Relaxed point defects in Zr5Ti7O24 (Pc)

Each is one defect in a periodic cell, named by the atoms that it adds and removes. Nearby atoms may have rearranged, and its site needn't be the most stable one. Unless it was free, the lattice is the bulk crystal's, which may come from another functional.

As in place of one Ti atom (AsO96Ti27Zr20, charge -1), loosely relaxed in r2SCAN:
144
Lattice="-10.7032 0 0.0163 -5.3497 0 -10.0206 0 -14.3918 0" pbc="T T T"
Zr -10.669 -13.252 -9.987
Zr -16.024 -13.236 -9.984
O -12.389 -7.339 -9.798
O -7.047 -7.34 -9.846
O -15.1 -7.014 -9.805
O -9.723 -7.025 -9.806
O -9.504 -11.77 -9.358
O -12.245 -2.435 -9.377
O -6.893 -2.431 -9.39
O -14.856 -11.767 -9.329
O -6.032 -9.526 -9.254
O -11.385 -9.524 -9.209
O -14.068 -4.816 -9.198
O -8.708 -4.822 -9.232
O -12.157 -12.005 -8.959
O -6.815 -12.008 -8.971
O -14.848 -2.315 -8.961
O -9.504 -2.324 -8.972
O -8.611 -9.518 -8.751
O -13.968 -9.509 -8.741
O -11.289 -4.75 -8.734
O -5.939 -4.744 -8.737
O -13.903 -0.018 -8.473
O -8.559 -0.024 -8.498
O -11.21 -14.291 -8.285
O -5.859 -14.289 -8.302
Ti -7.352 -8.307 -8.169
Ti -10.052 -6.008 -8.159
Ti -4.7 -5.998 -8.166
Ti -12.702 -8.309 -8.143
Zr -10.315 -10.692 -7.786
Zr -4.963 -10.668 -7.777
Zr -13.009 -3.611 -7.823
Zr -7.667 -3.6 -7.834
Ti -12.824 -13.165 -7.563
Ti -7.471 -13.184 -7.59
Ti -10.117 -1.202 -7.492
Ti -4.759 -1.186 -7.505
O -5.658 -7.378 -7.386
O -8.377 -6.973 -7.377
O -11.039 -7.334 -7.292
O -13.72 -6.987 -7.313
O -13.984 -11.889 -6.876
O -8.637 -11.903 -6.901
O -6.755 -9.526 -6.75
O -11.33 -2.414 -6.821
O -5.977 -2.396 -6.837
O -12.108 -9.5 -6.706
O -4.114 -4.86 -6.699
O -9.473 -4.837 -6.719
O -11.367 -11.953 -6.457
O -6.014 -11.958 -6.462
O -14.067 -2.349 -6.506
O -8.707 -2.331 -6.519
O -6.875 -4.725 -6.263
O -9.502 -9.578 -6.221
O -4.147 -9.583 -6.23
O -12.219 -4.767 -6.24
O -7.073 -14.066 -5.952
O -12.431 -14.067 -5.937
O -9.777 -0.117 -5.889
O -4.422 -0.112 -5.899
Ti -5.437 -8.311 -5.658
Ti -8.094 -6.017 -5.673
Ti -10.755 -8.337 -5.629
Ti -13.433 -6.03 -5.636
Zr -7.811 -10.797 -5.361
Zr -13.177 -10.756 -5.328
Zr -10.528 -3.677 -5.256
Zr -5.185 -3.667 -5.288
Ti -5.443 -13.166 -5.055
O -6.994 -7.301 -5.074
Ti -10.802 -13.176 -5.05
Zr -13.356 -1.145 -4.977
Zr -8 -1.137 -4.978
O -12.402 -7.357 -4.811
O -9.692 -7.073 -4.78
O -4.351 -7.065 -4.804
O -9.568 -11.979 -4.384
O -4.211 -11.948 -4.386
O -12.173 -2.602 -4.325
O -6.826 -2.602 -4.33
O -6.014 -9.567 -4.239
O -11.365 -9.546 -4.21
O -8.711 -4.861 -4.205
O -3.348 -4.863 -4.216
O -6.82 -12.07 -3.965
O -4.13 -2.382 -3.957
O -12.17 -12.047 -3.948
O -9.484 -2.375 -3.948
O -8.61 -9.77 -3.715
O -3.244 -9.638 -3.731
O -11.288 -4.859 -3.709
O -5.941 -4.867 -3.738
O -5.87 -14.362 -3.481
O -11.222 -14.348 -3.459
O -8.526 -0.091 -3.276
O -3.177 -0.093 -3.292
Ti -2.016 -8.364 -3.158
As -7.397 -8.495 -3.138
Ti -9.996 -6.073 -3.102
Ti -4.676 -6.07 -3.142
Zr -10.334 -10.789 -2.828
Zr -4.958 -10.78 -2.818
Zr -7.64 -3.695 -2.761
Zr -2.274 -3.701 -2.783
Ti -4.795 -1.22 -2.569
Ti -7.43 -13.189 -2.484
Ti -2.076 -13.195 -2.5
Ti -10.14 -1.214 -2.55
O -11.074 -7.39 -2.315
O -2.998 -7.032 -2.309
O -5.641 -7.319 -2.216
O -8.483 -6.977 -2.182
O -11.3 -2.487 -1.859
O -5.946 -2.494 -1.871
O -8.654 -11.99 -1.799
O -3.293 -11.966 -1.836
O -6.779 -9.554 -1.691
O -1.426 -9.532 -1.714
O -4.083 -4.874 -1.705
O -9.456 -4.807 -1.689
O -6.02 -12.053 -1.515
O -11.389 -12.04 -1.491
O -8.667 -2.39 -1.456
O -3.327 -2.427 -1.458
O -9.536 -9.617 -1.248
O -4.187 -9.613 -1.244
O -6.842 -4.785 -1.193
O -1.486 -4.803 -1.199
O -7.09 -14.27 -0.876
O -1.745 -14.271 -0.89
O -9.748 -0.311 -0.921
O -4.392 -0.315 -0.945
Ti -10.75 -8.349 -0.646
Ti -5.402 -8.338 -0.628
Ti -8.111 -6.048 -0.619
Ti -2.749 -6.041 -0.634
Zr -2.492 -10.712 -0.281
Zr -10.503 -3.611 -0.293
Zr -5.154 -3.627 -0.317
Zr -7.861 -10.724 -0.249
Ti -2.77 -1.219 -0.057
Ti -8.114 -1.208 -0.037

As in place of one Ti atom (AsO96Ti27Zr20, atomic moments summing to 0.9 μB), loosely relaxed in r2SCAN:
144
Lattice="-10.7032 0 0.0163 -5.3497 0 -10.0206 0 -14.3918 0" pbc="T T T"
Zr -10.682 -13.253 -10.007
Zr -16.012 -13.23 -9.987
O -12.434 -7.368 -9.789
O -7.056 -7.344 -9.833
O -15.105 -7.032 -9.837
O -9.746 -7.027 -9.847
O -6.887 -2.455 -9.399
O -12.24 -2.441 -9.39
O -9.493 -11.792 -9.349
O -14.84 -11.737 -9.334
O -11.391 -9.474 -9.173
O -6.016 -9.517 -9.226
O -14.044 -4.85 -9.214
O -8.693 -4.848 -9.227
O -6.797 -12.003 -8.961
O -14.844 -2.334 -8.959
O -9.494 -2.335 -8.968
O -12.143 -11.982 -8.945
O -13.913 -9.462 -8.74
O -8.607 -9.54 -8.747
O -5.922 -4.764 -8.746
O -11.281 -4.746 -8.737
O -13.897 -0.025 -8.475
O -8.536 -0.046 -8.475
O -11.201 -14.277 -8.29
O -5.845 -14.285 -8.303
As -12.666 -8.344 -8.159
Ti -7.36 -8.322 -8.166
Ti -10.047 -6.018 -8.175
Ti -4.696 -6.036 -8.189
Zr -10.302 -10.719 -7.784
Zr -4.967 -10.679 -7.769
Zr -13.004 -3.62 -7.831
Zr -7.661 -3.62 -7.836
Ti -12.824 -13.159 -7.568
Ti -7.463 -13.176 -7.58
Ti -10.112 -1.191 -7.502
Ti -4.762 -1.195 -7.51
O -11.09 -7.362 -7.355
O -13.704 -7.086 -7.356
O -5.701 -7.348 -7.32
O -8.393 -7.014 -7.332
O -13.99 -11.882 -6.878
O -8.632 -11.894 -6.887
O -11.339 -2.407 -6.833
O -5.984 -2.417 -6.848
O -12.179 -9.458 -6.733
O -6.777 -9.505 -6.715
O -9.46 -4.863 -6.709
O -4.1 -4.904 -6.728
O -6.013 -11.952 -6.456
O -14.083 -2.376 -6.496
O -8.725 -2.359 -6.511
O -11.383 -11.926 -6.434
O -12.217 -4.779 -6.256
O -6.865 -4.774 -6.259
O -9.537 -9.588 -6.22
O -4.171 -9.58 -6.211
O -12.428 -14.057 -5.938
O -7.069 -14.065 -5.942
O -9.78 -0.115 -5.889
O -4.424 -0.12 -5.899
Ti -13.438 -6.057 -5.672
Ti -8.095 -6.032 -5.664
Ti -10.794 -8.339 -5.649
Ti -5.437 -8.338 -5.645
Zr -13.196 -10.774 -5.301
Zr -7.826 -10.773 -5.326
Zr -10.522 -3.672 -5.289
Zr -5.161 -3.675 -5.304
Ti -5.443 -13.171 -5.054
Ti -10.803 -13.171 -5.043
Zr -8.003 -1.15 -4.992
Zr -13.355 -1.15 -4.988
O -12.421 -7.373 -4.81
O -7.076 -7.364 -4.824
O -4.376 -7.058 -4.827
O -9.738 -7.045 -4.826
O -9.567 -11.949 -4.38
O -4.212 -11.941 -4.387
O -12.167 -2.607 -4.333
O -6.812 -2.609 -4.344
O -11.388 -9.56 -4.222
O -6.025 -9.548 -4.211
O -8.7 -4.877 -4.212
O -3.346 -4.884 -4.228
O -6.819 -12.055 -3.95
O -4.12 -2.398 -3.952
O -12.173 -12.056 -3.933
O -9.473 -2.394 -3.942
O -8.61 -9.64 -3.728
O -3.261 -9.638 -3.72
O -11.288 -4.863 -3.733
O -5.932 -4.863 -3.745
O -11.216 -14.349 -3.459
O -5.86 -14.345 -3.461
O -8.526 -0.106 -3.283
O -3.171 -0.108 -3.294
Ti -7.384 -8.373 -3.158
Ti -2.025 -8.372 -3.161
Ti -10.034 -6.077 -3.152
Ti -4.675 -6.067 -3.158
Zr -10.348 -10.784 -2.826
Zr -4.988 -10.774 -2.819
Zr -7.637 -3.7 -2.778
Zr -2.291 -3.703 -2.792
Ti -10.146 -1.228 -2.554
Ti -4.787 -1.229 -2.566
Ti -7.439 -13.208 -2.492
Ti -2.089 -13.208 -2.487
O -11.059 -7.396 -2.321
O -5.71 -7.384 -2.33
O -8.382 -7.059 -2.306
O -3.025 -7.052 -2.309
O -11.307 -2.507 -1.869
O -5.955 -2.502 -1.879
O -8.675 -11.993 -1.82
O -3.32 -11.988 -1.829
O -6.795 -9.522 -1.693
O -1.44 -9.529 -1.706
O -9.45 -4.891 -1.702
O -4.094 -4.886 -1.711
O -11.406 -12.027 -1.48
O -6.067 -12.018 -1.483
O -3.334 -2.436 -1.453
O -8.69 -2.436 -1.443
O -9.547 -9.632 -1.241
O -4.209 -9.634 -1.229
O -6.84 -4.813 -1.207
O -1.489 -4.814 -1.218
O -7.102 -14.273 -0.879
O -1.74 -14.273 -0.88
O -9.751 -0.323 -0.925
O -4.392 -0.326 -0.935
Ti -5.426 -8.34 -0.659
Ti -10.765 -8.369 -0.645
Ti -8.114 -6.05 -0.634
Ti -2.749 -6.051 -0.642
Zr -7.843 -10.735 -0.3
Zr -2.495 -10.731 -0.289
Zr -10.499 -3.629 -0.309
Zr -5.149 -3.626 -0.32
Ti -8.124 -1.226 -0.038
Ti -2.763 -1.229 -0.047

As in place of one Ti atom (AsO96Ti27Zr20, charge +1), relaxed in HSE06:
144
Lattice="-10.7032 0 0.0163 -5.3497 0 -10.0206 0 -14.3918 0" pbc="T T T"
O -12.418 -7.339 -9.811
O -7.076 -7.336 -9.811
O -15.108 -7.036 -9.814
O -9.776 -7.029 -9.845
O -14.858 -11.786 -9.351
O -9.507 -11.791 -9.356
O -6.897 -2.451 -9.413
O -12.249 -2.448 -9.402
O -11.394 -9.523 -9.241
O -6.029 -9.503 -9.196
O -14.025 -4.875 -9.209
O -8.686 -4.869 -9.209
O -12.164 -12.013 -8.957
O -6.804 -12.012 -8.971
O -14.844 -2.338 -8.982
O -9.49 -2.329 -8.984
O -5.898 -4.745 -8.752
O -13.958 -9.538 -8.718
O -8.608 -9.533 -8.744
O -11.255 -4.745 -8.733
O -13.857 -0.064 -8.464
O -8.504 -0.058 -8.465
O -11.174 -14.285 -8.296
O -5.822 -14.284 -8.303
Ti -10.06 -6.015 -8.152
Ti -4.699 -6.003 -8.168
Ti -12.723 -8.319 -8.139
Ti -7.375 -8.324 -8.146
Zr -10.315 -10.712 -7.797
Zr -4.963 -10.713 -7.799
Zr -13.001 -3.612 -7.838
Zr -7.65 -3.61 -7.85
Ti -12.809 -13.183 -7.563
Ti -7.46 -13.18 -7.575
Ti -10.108 -1.197 -7.508
Ti -4.755 -1.204 -7.529
O -11.051 -7.352 -7.318
O -5.71 -7.321 -7.289
O -13.736 -7.013 -7.309
O -8.382 -7.012 -7.308
O -13.965 -11.894 -6.886
O -8.62 -11.895 -6.892
O -5.966 -2.423 -6.858
O -11.316 -2.418 -6.845
O -12.134 -9.499 -6.701
O -6.791 -9.479 -6.674
O -9.474 -4.886 -6.685
O -4.12 -4.874 -6.704
O -11.353 -11.964 -6.459
O -6.015 -11.953 -6.461
O -14.068 -2.355 -6.525
O -8.714 -2.356 -6.532
O -6.893 -4.78 -6.254
O -9.546 -9.596 -6.219
O -4.208 -9.591 -6.197
O -12.239 -4.769 -6.248
O -12.41 -14.065 -5.93
O -7.066 -14.066 -5.941
O -9.778 -0.112 -5.893
O -4.427 -0.123 -5.91
Ti -5.413 -8.321 -5.669
Ti -10.781 -8.356 -5.639
Ti -13.434 -6.031 -5.648
Ti -8.106 -6.022 -5.648
Zr -13.168 -10.785 -5.323
Zr -7.835 -10.77 -5.338
Zr -10.534 -3.661 -5.28
Zr -5.181 -3.652 -5.3
Ti -10.776 -13.153 -5.054
Ti -5.439 -13.181 -5.072
Zr -13.368 -1.148 -5
Zr -8.02 -1.149 -5.004
O -12.443 -7.365 -4.802
O -9.759 -7.041 -4.83
O -4.401 -7.039 -4.817
O -7.109 -7.384 -4.71
O -9.571 -11.886 -4.376
O -4.216 -11.949 -4.4
O -12.183 -2.61 -4.338
O -6.833 -2.61 -4.347
O -11.361 -9.531 -4.183
O -8.698 -4.884 -4.202
O -3.349 -4.89 -4.199
O -6.024 -9.442 -4.104
O -12.171 -12.069 -3.968
O -6.803 -12.033 -3.963
O -9.485 -2.372 -3.96
O -4.135 -2.376 -3.97
O -3.228 -9.656 -3.732
O -8.51 -9.518 -3.735
O -11.268 -4.867 -3.728
O -5.919 -4.856 -3.736
O -5.83 -14.322 -3.458
O -11.179 -14.327 -3.446
O -8.502 -0.093 -3.289
O -3.146 -0.108 -3.295
Ti -2.038 -8.381 -3.152
Ti -10.047 -6.099 -3.163
Ti -4.675 -6.047 -3.16
As -7.275 -8.362 -3.144
Zr -10.333 -10.754 -2.791
Zr -4.953 -10.819 -2.832
Zr -7.629 -3.698 -2.779
Zr -2.278 -3.684 -2.785
Ti -10.134 -1.212 -2.561
Ti -4.782 -1.212 -2.564
Ti -7.441 -13.18 -2.505
Ti -2.079 -13.2 -2.514
O -5.78 -7.43 -2.391
O -8.325 -7.151 -2.351
O -11.062 -7.387 -2.297
O -3.059 -7.07 -2.296
O -11.282 -2.508 -1.881
O -5.936 -2.5 -1.885
O -8.652 -11.963 -1.836
O -3.294 -11.976 -1.844
O -1.457 -9.515 -1.682
O -6.869 -9.435 -1.71
O -9.429 -4.959 -1.701
O -4.103 -4.894 -1.699
O -11.395 -12.027 -1.51
O -6.062 -11.997 -1.499
O -8.686 -2.448 -1.451
O -3.327 -2.421 -1.466
O -9.579 -9.626 -1.215
O -4.239 -9.634 -1.246
O -6.853 -4.826 -1.208
O -1.507 -4.813 -1.218
O -7.111 -14.26 -0.894
O -1.751 -14.266 -0.895
O -9.742 -0.328 -0.929
O -4.396 -0.319 -0.935
Ti -10.78 -8.353 -0.62
Ti -5.419 -8.369 -0.625
Ti -8.091 -6.066 -0.631
Ti -2.751 -6.05 -0.638
Zr -7.881 -10.726 -0.267
Zr -2.511 -10.734 -0.276
Zr -10.487 -3.629 -0.334
Zr -5.147 -3.614 -0.322
Ti -8.113 -1.222 -0.052
Ti -2.762 -1.221 -0.056
Zr -10.698 -13.25 0.012
Zr -5.356 -13.243 0.005

As in place of one Ti atom (AsO96Ti27Zr20, atomic moments summing to 0.9 μB), loosely relaxed in HSE06:
144
Lattice="-10.7032 0 0.0163 -5.3497 0 -10.0206 0 -14.3918 0" pbc="T T T"
O -12.414 -7.342 -9.802
O -7.071 -7.34 -9.823
O -15.109 -7.03 -9.815
O -9.759 -7.021 -9.823
O -9.511 -11.788 -9.358
O -12.259 -2.447 -9.397
O -6.906 -2.448 -9.406
O -14.864 -11.782 -9.343
O -11.385 -9.519 -9.212
O -6.027 -9.509 -9.211
O -14.043 -4.86 -9.206
O -8.691 -4.854 -9.21
O -12.166 -12.017 -8.963
O -6.816 -12.019 -8.981
O -14.855 -2.324 -8.987
O -9.505 -2.319 -8.994
O -13.955 -9.533 -8.724
O -8.603 -9.536 -8.746
O -11.263 -4.746 -8.735
O -5.908 -4.747 -8.746
O -13.857 -0.057 -8.462
O -8.504 -0.056 -8.468
O -11.174 -14.285 -8.297
O -5.822 -14.284 -8.304
Ti -7.369 -8.319 -8.152
Ti -10.057 -6.015 -8.152
Ti -4.7 -6.008 -8.162
Ti -12.715 -8.316 -8.138
Zr -10.314 -10.706 -7.795
Zr -4.96 -10.695 -7.787
Zr -13.005 -3.622 -7.838
Zr -7.651 -3.618 -7.84
Ti -12.808 -13.183 -7.561
Ti -7.456 -13.181 -7.577
Ti -10.111 -1.201 -7.511
Ti -4.757 -1.204 -7.526
O -11.048 -7.345 -7.306
O -5.694 -7.341 -7.324
O -13.728 -7.003 -7.31
O -8.38 -7.006 -7.331
O -13.961 -11.896 -6.886
O -8.613 -11.898 -6.894
O -5.962 -2.418 -6.853
O -11.313 -2.418 -6.841
O -12.13 -9.498 -6.695
O -6.782 -9.498 -6.7
O -9.475 -4.872 -6.694
O -4.12 -4.871 -6.701
O -11.35 -11.97 -6.466
O -6.006 -11.968 -6.473
O -14.061 -2.35 -6.535
O -8.71 -2.348 -6.539
O -6.887 -4.763 -6.254
O -9.538 -9.592 -6.219
O -4.193 -9.592 -6.211
O -12.239 -4.768 -6.245
O -12.415 -14.071 -5.933
O -7.066 -14.071 -5.943
O -9.781 -0.115 -5.895
O -4.428 -0.123 -5.908
Ti -10.776 -8.351 -5.634
Ti -5.438 -8.323 -5.65
Ti -13.439 -6.031 -5.639
Ti -8.099 -6.031 -5.647
Zr -13.176 -10.773 -5.328
Zr -7.828 -10.774 -5.343
Zr -10.535 -3.669 -5.278
Zr -5.188 -3.667 -5.291
Ti -10.784 -13.16 -5.054
Ti -5.44 -13.181 -5.07
Zr -13.371 -1.153 -5.001
Zr -8.024 -1.148 -5.004
O -12.438 -7.365 -4.804
O -7.09 -7.374 -4.832
O -9.752 -7.048 -4.813
O -4.393 -7.045 -4.818
O -4.221 -11.951 -4.399
O -9.577 -11.914 -4.38
O -12.186 -2.609 -4.335
O -6.836 -2.604 -4.344
O -11.365 -9.534 -4.188
O -6.018 -9.507 -4.161
O -8.698 -4.883 -4.191
O -3.345 -4.883 -4.201
O -12.178 -12.071 -3.973
O -6.816 -12.055 -3.974
O -9.492 -2.37 -3.964
O -4.14 -2.371 -3.975
O -3.232 -9.65 -3.732
O -8.563 -9.598 -3.727
O -11.272 -4.862 -3.724
O -5.924 -4.853 -3.732
O -5.827 -14.328 -3.457
O -11.178 -14.328 -3.444
O -8.499 -0.097 -3.288
O -3.144 -0.107 -3.297
Ti -2.033 -8.377 -3.151
As -7.334 -8.397 -3.129
Ti -10.039 -6.086 -3.141
Ti -4.682 -6.067 -3.146
Zr -10.331 -10.76 -2.805
Zr -4.955 -10.806 -2.835
Zr -7.63 -3.695 -2.777
Zr -2.279 -3.692 -2.784
Ti -10.131 -1.214 -2.555
Ti -4.778 -1.214 -2.565
Ti -7.439 -13.183 -2.503
Ti -2.077 -13.198 -2.515
O -11.062 -7.391 -2.302
O -5.713 -7.383 -2.313
O -8.38 -7.1 -2.298
O -3.028 -7.056 -2.299
O -11.279 -2.502 -1.875
O -5.93 -2.496 -1.882
O -8.647 -11.969 -1.829
O -3.289 -11.974 -1.845
O -6.846 -9.469 -1.675
O -1.453 -9.517 -1.688
O -9.446 -4.915 -1.693
O -4.097 -4.889 -1.693
O -11.391 -12.033 -1.515
O -6.05 -12.015 -1.512
O -8.676 -2.424 -1.461
O -3.32 -2.413 -1.474
O -9.575 -9.627 -1.222
O -4.231 -9.631 -1.246
O -6.859 -4.811 -1.206
O -1.506 -4.808 -1.211
O -7.108 -14.262 -0.89
O -1.751 -14.267 -0.895
O -9.743 -0.319 -0.927
O -4.392 -0.314 -0.938
Ti -10.775 -8.354 -0.624
Ti -5.419 -8.357 -0.632
Ti -8.102 -6.069 -0.637
Ti -2.756 -6.046 -0.632
Zr -7.877 -10.729 -0.256
Zr -2.511 -10.729 -0.279
Zr -10.494 -3.629 -0.319
Zr -5.151 -3.622 -0.323
Ti -2.763 -1.221 -0.056
Zr -10.699 -13.243 0.014
Zr -5.353 -13.244 0.004
Ti -8.115 -1.219 -0.05

As in place of one Ti atom (AsO96Ti27Zr20, charge -1), loosely relaxed in HSE06:
144
Lattice="-10.7032 0 0.0163 -5.3497 0 -10.0206 0 -14.3918 0" pbc="T T T"
Zr -16.042 -13.234 -9.998
Zr -10.687 -13.244 -10.007
O -12.4 -7.337 -9.776
O -7.061 -7.337 -9.831
O -15.117 -7.012 -9.788
O -9.731 -7.023 -9.787
O -9.528 -11.76 -9.361
O -12.265 -2.436 -9.384
O -6.912 -2.432 -9.4
O -14.88 -11.758 -9.337
O -11.389 -9.519 -9.192
O -6.033 -9.517 -9.238
O -14.069 -4.819 -9.172
O -8.706 -4.828 -9.215
O -12.18 -12.023 -8.991
O -6.836 -12.025 -9
O -14.866 -2.293 -8.995
O -9.52 -2.309 -9.007
O -13.961 -9.513 -8.728
O -8.602 -9.52 -8.738
O -11.275 -4.742 -8.73
O -5.927 -4.737 -8.733
O -13.873 -0.026 -8.473
O -8.524 -0.037 -8.494
O -11.183 -14.286 -8.295
O -5.832 -14.282 -8.307
Ti -7.354 -8.302 -8.153
Ti -4.703 -5.991 -8.151
Ti -12.708 -8.305 -8.128
Ti -10.055 -6.001 -8.139
Zr -10.311 -10.688 -7.782
Zr -4.962 -10.667 -7.774
Zr -12.996 -3.613 -7.829
Zr -7.657 -3.6 -7.841
Ti -12.812 -13.174 -7.569
Ti -7.458 -13.195 -7.597
Ti -10.115 -1.21 -7.509
Ti -4.753 -1.194 -7.518
O -5.647 -7.384 -7.384
O -8.375 -6.967 -7.374
O -11.034 -7.334 -7.277
O -13.715 -6.987 -7.295
O -13.961 -11.889 -6.885
O -8.616 -11.906 -6.914
O -11.302 -2.426 -6.829
O -5.949 -2.404 -6.845
O -12.113 -9.496 -6.689
O -6.757 -9.524 -6.738
O -4.132 -4.874 -6.669
O -9.491 -4.844 -6.698
O -8.684 -2.315 -6.562
O -11.353 -11.971 -6.484
O -6.005 -11.972 -6.482
O -14.041 -2.333 -6.547
O -6.897 -4.714 -6.259
O -9.516 -9.586 -6.207
O -4.164 -9.594 -6.223
O -12.239 -4.765 -6.233
O -7.07 -14.077 -5.96
O -12.429 -14.078 -5.946
O -9.781 -0.121 -5.901
O -4.424 -0.114 -5.908
Ti -5.434 -8.303 -5.651
Ti -8.096 -6.015 -5.66
Ti -10.756 -8.336 -5.614
Ti -13.438 -6.026 -5.619
Zr -7.81 -10.817 -5.379
Zr -13.182 -10.757 -5.335
Zr -5.206 -3.673 -5.279
Zr -10.545 -3.685 -5.244
Ti -10.802 -13.185 -5.066
Ti -5.442 -13.177 -5.067
O -6.984 -7.281 -5.122
Zr -13.373 -1.149 -4.991
Zr -8.017 -1.143 -4.997
O -12.412 -7.357 -4.799
O -9.698 -7.084 -4.757
O -4.366 -7.07 -4.782
O -9.591 -11.982 -4.396
O -4.23 -11.949 -4.392
O -12.196 -2.611 -4.331
O -6.85 -2.609 -4.335
O -6.019 -9.562 -4.221
O -11.356 -9.536 -4.187
O -8.706 -4.874 -4.177
O -3.342 -4.871 -4.194
O -12.185 -12.061 -3.978
O -6.838 -12.092 -3.999
O -9.505 -2.358 -3.978
O -4.153 -2.361 -3.991
O -8.588 -9.813 -3.704
O -3.228 -9.645 -3.73
O -11.276 -4.852 -3.696
O -5.93 -4.865 -3.728
O -5.838 -14.352 -3.477
O -11.194 -14.341 -3.459
O -8.503 -0.095 -3.286
O -3.152 -0.093 -3.299
As -7.407 -8.553 -3.122
Ti -2.019 -8.367 -3.142
Ti -9.996 -6.073 -3.078
Ti -4.68 -6.072 -3.12
Zr -10.331 -10.798 -2.835
Zr -4.936 -10.785 -2.825
Zr -7.633 -3.695 -2.756
Zr -2.265 -3.703 -2.779
Ti -10.128 -1.207 -2.554
Ti -4.781 -1.214 -2.572
Ti -7.429 -13.184 -2.499
Ti -2.074 -13.188 -2.514
O -11.073 -7.391 -2.302
O -2.988 -7.03 -2.296
O -5.616 -7.305 -2.176
O -8.507 -6.957 -2.137
O -11.276 -2.485 -1.867
O -5.92 -2.494 -1.878
O -8.629 -11.984 -1.806
O -3.268 -11.954 -1.842
O -6.804 -9.543 -1.676
O -1.446 -9.52 -1.691
O -4.084 -4.876 -1.688
O -9.465 -4.796 -1.67
O -5.998 -12.062 -1.556
O -11.369 -12.054 -1.528
O -8.648 -2.368 -1.482
O -3.307 -2.404 -1.489
O -9.56 -9.619 -1.246
O -4.214 -9.614 -1.237
O -6.857 -4.775 -1.187
O -1.499 -4.796 -1.19
O -7.093 -14.264 -0.886
O -1.748 -14.267 -0.899
O -9.744 -0.298 -0.93
O -4.39 -0.304 -0.95
Ti -10.754 -8.349 -0.635
Ti -5.399 -8.328 -0.603
Ti -8.12 -6.047 -0.607
Ti -2.746 -6.036 -0.62
Zr -2.509 -10.704 -0.268
Zr -10.509 -3.605 -0.291
Zr -5.162 -3.629 -0.32
Zr -7.888 -10.723 -0.235
Ti -8.113 -1.202 -0.052
Ti -2.769 -1.214 -0.073
